Relaxed structures from a DFT study of the ligand transfer F* + Hhfac → hfac* + HF, which hands hfac to a top Si atom (originally bonded to 3 O and 1 F) on amorphous SiO2 with 4.1 F per nm²

They can include metastable forms and reference structures, such as a clean host or a free molecule. Learned potentials proposed many of the starting structures, and made any amorphous part.

A slab (C5F12H8O56Si29), relaxed in r2SCAN+rVV10 with the first 43 atoms held:
110
Lattice="12.0481 0 0 -0.1842 12.0409 0 0 0 27.5" pbc="T T F"
H 6.495 8.504 6
H 1.397 2.37 6.221
H 5.891 4.253 6.189
H 11.44 11.547 6.235
O 0.269 11.591 6.618
O 0.771 2.226 6.933
O 8.161 3.645 7.092
H 10.633 4.226 7.212
Si 6.606 3.958 7.436
Si 6.571 8.685 7.449
Si 0.771 0.764 7.654
O 7.192 10.182 7.743
H 2.94 4.14 7.884
Si 9.444 3.98 8.027
O 5.941 2.668 8.148
O 7.549 7.546 8.092
O 5.076 8.57 8.086
O 2.237 0.405 8.21
O 6.488 5.182 8.481
O 9.145 0.083 8.704
O 11.695 0.874 8.784
O 9.067 5.368 8.81
O 3.884 10.753 8.875
O 9.703 2.679 8.951
Si 7.654 6.183 8.968
Si 7.948 10.878 9
Si 3.326 0.06 9.347
Si 10.2 1.178 9.301
Si 2.994 4.342 9.335
Si 4.285 9.267 9.312
Si 5.335 2.545 9.649
O 8.806 9.659 9.647
O 4.435 1.199 9.654
O 2.707 5.875 9.705
O 2.968 8.441 9.835
O 4.384 3.811 9.963
O 1.833 3.47 10.075
O 6.863 11.426 10.101
O 7.36 6.45 10.524
O 5.329 9.28 10.562
Si 2.962 7.071 10.73
O 2.308 11.819 10.685
O 6.532 2.605 10.753
O 10.308 1.109 10.919
Si 9.245 9.623 11.22
O 11.602 3.338 11.402
O 4.438 6.921 11.381
Si 1.17 3.299 11.532
O 8.943 3.24 11.633
O 9.233 8.067 11.602
O 10.686 10.27 11.554
Si 7.028 11.51 11.71
O 1.733 7.076 11.783
Si 10.345 2.448 11.852
Si 7.996 7.062 11.884
Si 5.263 8.245 11.856
Si 7.555 2.479 11.965
O 7.855 0.892 12.113
O 1.667 1.895 12.145
O 8.103 10.372 12.106
Si 2.12 0.341 12.167
O 1.578 4.537 12.493
O 6.704 7.851 12.479
O 5.628 11.349 12.485
O 0.681 11.523 12.723
Si 1.062 6.036 12.843
O 11.482 6.101 12.793
O 8.716 6.013 12.881
O 4.346 8.847 13.035
Si 11.346 10.735 12.972
O 3.436 0.243 13.107
O 10.451 2.068 13.415
O 7.021 2.945 13.417
Si 10.128 6.088 13.696
Si 4.684 11.856 13.716
O 11.647 9.404 13.839
O 10.237 11.57 13.816
O 1.616 6.44 14.295
Si 9.935 0.931 14.438
O 5.655 0.994 14.486
F 10.12 4.778 14.567
Si 4.246 9.105 14.623
Si 6.974 1.904 14.67
O 10.156 7.379 14.665
O 8.354 1.043 14.774
O 4.455 10.688 14.808
H 1.459 2.706 15.073
Si 11.117 8.592 15.129
O 1.786 1.759 15.231
O 2.833 8.615 15.198
F 5.391 8.332 15.371
Si 1.783 7.44 15.539
O 0.672 3.969 15.6
F 10.686 1.146 15.804
O 0.36 8.078 15.939
F 6.809 2.727 15.99
F 1.225 11.242 15.969
F 10.277 9.522 16.071
C 1.469 1.491 16.473
C 0.401 3.593 16.746
F 2.319 6.621 16.764
C 1.858 0.084 16.879
F 3.006 12.008 16.941
F 11.422 5.702 17.125
C 0.832 2.356 17.307
F 10.282 3.919 17.599
C 11.509 4.463 17.6
F 1.168 11.795 18.067
H 0.568 2.069 18.312
F 11.933 4.522 18.871

A slab (C5F12H8O56Si29), relaxed in r2SCAN+rVV10 with the first 43 atoms held:
110
Lattice="12.0481 0 0 -0.1842 12.0409 0 0 0 27.5" pbc="T T F"
H 6.495 8.504 6
H 1.397 2.37 6.221
H 5.891 4.253 6.189
H 11.44 11.547 6.235
O 0.269 11.591 6.618
O 0.771 2.226 6.933
O 8.161 3.645 7.092
H 10.633 4.226 7.212
Si 6.606 3.958 7.436
Si 6.571 8.685 7.449
Si 0.771 0.764 7.654
O 7.192 10.182 7.743
H 2.94 4.14 7.884
Si 9.444 3.98 8.027
O 5.941 2.668 8.148
O 7.549 7.546 8.092
O 5.076 8.57 8.086
O 2.237 0.405 8.21
O 6.488 5.182 8.481
O 9.145 0.083 8.704
O 11.695 0.874 8.784
O 9.067 5.368 8.81
O 3.884 10.753 8.875
O 9.703 2.679 8.951
Si 7.654 6.183 8.968
Si 7.948 10.878 9
Si 3.326 0.06 9.347
Si 10.2 1.178 9.301
Si 2.994 4.342 9.335
Si 4.285 9.267 9.312
Si 5.335 2.545 9.649
O 8.806 9.659 9.647
O 4.435 1.199 9.654
O 2.707 5.875 9.705
O 2.968 8.441 9.835
O 4.384 3.811 9.963
O 1.833 3.47 10.075
O 6.863 11.426 10.101
O 7.36 6.45 10.524
O 5.329 9.28 10.562
Si 2.962 7.071 10.73
O 2.308 11.819 10.685
O 6.532 2.605 10.753
O 10.306 1.106 10.919
Si 9.235 9.623 11.224
O 11.587 3.346 11.383
O 4.44 6.921 11.378
Si 1.154 3.3 11.525
O 8.938 3.235 11.634
O 9.223 8.066 11.611
O 10.675 10.267 11.567
Si 7.017 11.51 11.711
O 1.752 7.087 11.806
Si 10.342 2.447 11.85
Si 7.987 7.058 11.885
Si 5.26 8.246 11.856
Si 7.551 2.476 11.969
O 7.846 0.888 12.119
O 1.633 1.892 12.139
O 8.089 10.369 12.109
Si 2.114 0.348 12.159
O 1.554 4.544 12.483
O 6.698 7.846 12.485
O 5.612 11.35 12.48
O 11.464 6.135 12.728
O 0.689 11.503 12.707
Si 1.039 6.041 12.828
O 8.704 5.993 12.869
O 4.342 8.855 13.028
Si 11.347 10.74 12.977
O 3.436 0.295 13.097
O 10.463 2.077 13.413
O 7.022 2.947 13.421
Si 10.127 6.09 13.655
Si 4.673 11.873 13.71
O 10.257 11.585 13.832
O 11.645 9.411 13.854
O 1.516 6.396 14.327
O 5.678 0.982 14.485
Si 9.959 0.95 14.455
F 10.202 4.785 14.53
O 10.129 7.378 14.629
Si 4.165 9.128 14.605
Si 6.987 1.904 14.675
O 8.375 1.058 14.78
O 4.393 10.706 14.792
Si 11.074 8.588 15.118
O 2.702 8.661 15.077
F 1.411 0.377 15.337
F 5.242 8.329 15.421
Si 1.726 7.459 15.518
F 10.704 1.168 15.823
F 6.814 2.727 15.993
O 0.294 8.059 15.962
F 10.211 9.515 16.045
F 3.257 0.91 16.344
C 1.984 0.59 16.545
F 2.348 6.713 16.745
F 1.365 1.632 17.109
C 1.649 11.357 17.399
O 2.648 10.657 17.597
H 11.548 11.696 17.662
C 0.341 11.054 17.875
H 1.99 9.491 18.478
C 0.191 9.911 18.605
F 10.575 8.257 18.688
O 1.163 9.091 18.898
F 9.93 10.32 18.869
C 10.904 9.461 19.172
F 10.981 9.363 20.505

A slab (C5F12H8O56Si29), relaxed in r2SCAN+rVV10 with the first 43 atoms held:
110
Lattice="12.0481 0 0 -0.1842 12.0409 0 0 0 27.5" pbc="T T F"
H 6.495 8.504 6
H 1.397 2.37 6.221
H 5.891 4.253 6.189
H 11.44 11.547 6.235
O 0.269 11.591 6.618
O 0.771 2.226 6.933
O 8.161 3.645 7.092
H 10.633 4.226 7.212
Si 6.606 3.958 7.436
Si 6.571 8.685 7.449
Si 0.771 0.764 7.654
O 7.192 10.182 7.743
H 2.94 4.14 7.884
Si 9.444 3.98 8.027
O 5.941 2.668 8.148
O 7.549 7.546 8.092
O 5.076 8.57 8.086
O 2.237 0.405 8.21
O 6.488 5.182 8.481
O 9.145 0.083 8.704
O 11.695 0.874 8.784
O 9.067 5.368 8.81
O 3.884 10.753 8.875
O 9.703 2.679 8.951
Si 7.654 6.183 8.968
Si 7.948 10.878 9
Si 3.326 0.06 9.347
Si 10.2 1.178 9.301
Si 2.994 4.342 9.335
Si 4.285 9.267 9.312
Si 5.335 2.545 9.649
O 8.806 9.659 9.647
O 4.435 1.199 9.654
O 2.707 5.875 9.705
O 2.968 8.441 9.835
O 4.384 3.811 9.963
O 1.833 3.47 10.075
O 6.863 11.426 10.101
O 7.36 6.45 10.524
O 5.329 9.28 10.562
Si 2.962 7.071 10.73
O 2.308 11.819 10.685
O 6.532 2.605 10.753
O 10.305 1.106 10.918
Si 9.236 9.623 11.224
O 11.591 3.343 11.387
O 4.441 6.919 11.375
Si 1.158 3.3 11.528
O 8.938 3.237 11.632
O 9.224 8.067 11.612
O 10.674 10.273 11.566
Si 7.019 11.511 11.711
Si 10.341 2.448 11.848
O 1.754 7.086 11.808
Si 7.988 7.058 11.885
Si 5.261 8.244 11.853
Si 7.552 2.476 11.969
O 7.849 0.889 12.118
O 1.642 1.891 12.141
O 8.09 10.369 12.109
Si 2.116 0.344 12.162
O 1.559 4.544 12.486
O 6.698 7.845 12.485
O 5.614 11.354 12.478
O 11.466 6.128 12.721
O 0.686 11.51 12.719
Si 1.042 6.041 12.831
O 8.705 5.987 12.862
O 4.339 8.859 13.017
Si 11.342 10.742 12.98
O 3.433 0.281 13.106
O 10.456 2.076 13.41
O 7.02 2.943 13.421
Si 10.129 6.079 13.647
Si 4.676 11.866 13.713
O 10.25 11.585 13.833
O 11.627 9.409 13.853
O 1.511 6.404 14.33
O 5.67 0.982 14.491
Si 9.954 0.952 14.454
F 10.202 4.769 14.516
O 10.129 7.362 14.625
Si 4.17 9.12 14.596
Si 6.982 1.904 14.677
O 8.371 1.059 14.785
O 4.419 10.694 14.796
Si 11.063 8.579 15.115
O 2.706 8.665 15.069
F 5.244 8.305 15.402
Si 1.723 7.472 15.519
F 1.594 11.685 15.549
F 10.715 1.176 15.812
F 6.808 2.731 15.992
O 0.288 8.067 15.959
F 10.181 9.489 16.044
F 2.339 6.727 16.75
C 1.736 12.034 16.851
F 1.391 1.207 16.999
F 3.222 0.058 17.115
C 1.031 11.005 17.712
H 11.421 0.018 17.836
O 1.75 9.94 17.954
C 11.781 11.166 18.093
F 9.036 11.084 18.353
H 1.125 9.318 18.464
C 11.158 10.063 18.749
F 9.05 9.003 18.959
O 11.745 9.02 19.054
C 9.664 10.172 19.11
F 9.545 10.551 20.393

A slab (C5F11H7O56Si29), relaxed in r2SCAN+rVV10 with the first 43 atoms held:
108
Lattice="12.0481 0 0 -0.1842 12.0409 0 0 0 27.5" pbc="T T F"
H 6.495 8.504 6
H 1.397 2.37 6.221
H 5.891 4.253 6.189
H 11.44 11.547 6.235
O 0.269 11.591 6.618
O 0.771 2.226 6.933
O 8.161 3.645 7.092
H 10.633 4.226 7.212
Si 6.606 3.958 7.436
Si 6.571 8.685 7.449
Si 0.771 0.764 7.654
O 7.192 10.182 7.743
H 2.94 4.14 7.884
Si 9.444 3.98 8.027
O 5.941 2.668 8.148
O 7.549 7.546 8.092
O 5.076 8.57 8.086
O 2.237 0.405 8.21
O 6.488 5.182 8.481
O 9.145 0.083 8.704
O 11.695 0.874 8.784
O 9.067 5.368 8.81
O 3.884 10.753 8.875
O 9.703 2.679 8.951
Si 7.654 6.183 8.968
Si 7.948 10.878 9
Si 3.326 0.06 9.347
Si 10.2 1.178 9.301
Si 2.994 4.342 9.335
Si 4.285 9.267 9.312
Si 5.335 2.545 9.649
O 8.806 9.659 9.647
O 4.435 1.199 9.654
O 2.707 5.875 9.705
O 2.968 8.441 9.835
O 4.384 3.811 9.963
O 1.833 3.47 10.075
O 6.863 11.426 10.101
O 7.36 6.45 10.524
O 5.329 9.28 10.562
Si 2.962 7.071 10.73
O 2.308 11.819 10.685
O 6.532 2.605 10.753
O 10.306 1.111 10.92
Si 9.239 9.628 11.224
O 11.59 3.352 11.396
O 4.437 6.921 11.384
Si 1.158 3.299 11.526
O 8.937 3.234 11.636
O 9.231 8.071 11.604
O 10.674 10.28 11.576
Si 7.014 11.506 11.712
O 1.729 7.079 11.777
Si 10.343 2.449 11.857
Si 7.997 7.062 11.884
Si 5.261 8.245 11.858
Si 7.55 2.476 11.97
O 7.836 0.887 12.124
O 1.643 1.888 12.121
O 8.089 10.369 12.109
Si 2.113 0.345 12.16
O 1.583 4.533 12.485
O 6.702 7.846 12.48
O 5.61 11.334 12.482
O 0.688 11.513 12.731
Si 1.082 6.032 12.841
O 11.506 6.119 12.831
O 8.727 6.01 12.874
O 4.335 8.841 13.039
Si 11.341 10.748 12.991
O 3.431 0.282 13.102
O 10.458 2.077 13.417
O 7.012 2.948 13.419
Si 10.131 6.089 13.704
Si 4.67 11.861 13.71
O 10.253 11.591 13.849
O 11.647 9.414 13.858
O 1.707 6.421 14.274
O 5.68 0.969 14.48
Si 9.959 0.961 14.472
F 10.13 4.784 14.577
Si 4.253 9.109 14.626
Si 6.98 1.904 14.671
O 10.135 7.388 14.665
O 8.37 1.071 14.787
O 4.388 10.701 14.803
F 1.218 1.741 14.959
Si 11.118 8.58 15.132
F 5.46 8.396 15.336
O 2.884 8.553 15.258
Si 1.797 7.394 15.542
F 3.234 1.81 15.748
F 10.689 1.183 15.841
O 0.838 4.258 15.762
O 0.367 8.022 15.911
C 1.954 2.163 15.985
F 6.774 2.729 15.986
F 10.312 9.498 16.112
C 1.822 3.698 16.187
C 2.915 4.283 16.949
O 2.236 6.578 16.89
F 1.555 1.52 17.091
H 3.672 3.619 17.342
C 3.033 5.587 17.255
F 4.799 7.087 17.651
C 4.118 6.076 18.204
F 4.982 5.113 18.526
F 3.555 6.532 19.333
